Relaxed point defects in MgHg2Te3 (Cc)

Each is one defect in a periodic cell, named by the atoms that it adds and removes. Nearby atoms may have rearranged, and its site needn't be the most stable one. Unless it was free, the lattice is the bulk crystal's, which may come from another functional.

One interstitial Li atom (Hg24LiMg12Te36), relaxed in r2SCAN+rVV10 with the lattice free:
73
Lattice="11.9224 -6.9054 -0.027 -23.8465 -0.003 0.0435 -10.5146 13.801 -15.0692" pbc="T T T"
Hg -14.622 12.661 -15.06
Mg -22.398 8.078 -15.047
Hg -18.473 10.358 -15.037
Hg -22.419 12.658 -14.995
Te -3.917 8.097 -14.158
Te -11.833 12.693 -14.154
Te -19.788 8.043 -14.111
Te -11.858 8.066 -14.145
Te -23.722 10.319 -14.095
Te -15.789 10.289 -14.12
Te -7.801 10.333 -14.133
Te -27.696 12.701 -14.071
Te -19.747 12.7 -14.078
Mg 0.068 5.747 -11.365
Mg -15.828 5.748 -11.317
Mg -7.882 5.745 -11.323
Hg -19.795 8.041 -11.273
Hg -11.85 8.045 -11.305
Hg -3.916 8.037 -11.315
Hg -23.775 10.323 -11.257
Hg -15.833 10.319 -11.279
Hg -7.878 10.32 -11.292
Te -17.123 3.474 -10.366
Te -9.174 3.469 -10.373
Te -1.225 3.478 -10.408
Te -21.157 5.725 -10.379
Te -13.196 5.734 -10.388
Te -5.253 5.725 -10.395
Te -25.083 7.986 -10.328
Te -17.129 7.99 -10.31
Te -9.185 7.996 -10.337
Mg -13.217 1.127 -7.573
Mg -5.263 1.113 -7.559
Mg 2.7 1.133 -7.585
Hg -1.317 3.473 -7.581
Hg -13.176 5.747 -7.563
Hg -5.259 5.749 -7.567
Hg -17.199 3.482 -7.539
Hg -9.196 3.478 -7.545
Hg -21.193 5.732 -7.549
Te -2.621 1.139 -6.65
Te -18.518 1.155 -6.615
Te -10.581 1.165 -6.645
Te -22.478 3.391 -6.598
Te -14.504 3.417 -6.639
Te -6.531 3.405 -6.612
Te -10.522 5.787 -6.568
Te -26.438 5.791 -6.538
Te -18.52 5.784 -6.546
Hg -10.522 0.956 -3.851
Hg -10.511 -3.376 -3.822
Mg -14.57 -1.176 -3.793
Mg -6.644 -1.178 -3.799
Mg 1.396 -1.171 -3.825
Hg -18.532 1.12 -3.8
Hg -2.638 1.185 -3.839
Hg -14.549 3.331 -3.836
Hg -6.603 3.419 -3.794
Te 0.082 -3.47 -2.884
Te 7.99 -3.437 -2.852
Te -3.979 -1.198 -2.878
Te 4 -1.181 -2.859
Te -7.887 -3.462 -2.807
Te -11.963 -1.202 -2.779
Te -15.866 1.071 -2.786
Te -7.903 1.092 -2.792
Te 0.056 1.076 -2.799
Li -1.381 -1.249 -1.896
Mg -3.963 -5.762 -0.035
Mg 3.97 -5.752 -0.036
Hg 0.077 -3.495 -0.015
Hg -15.867 -3.414 0.023
Hg -19.842 -1.136 0.012
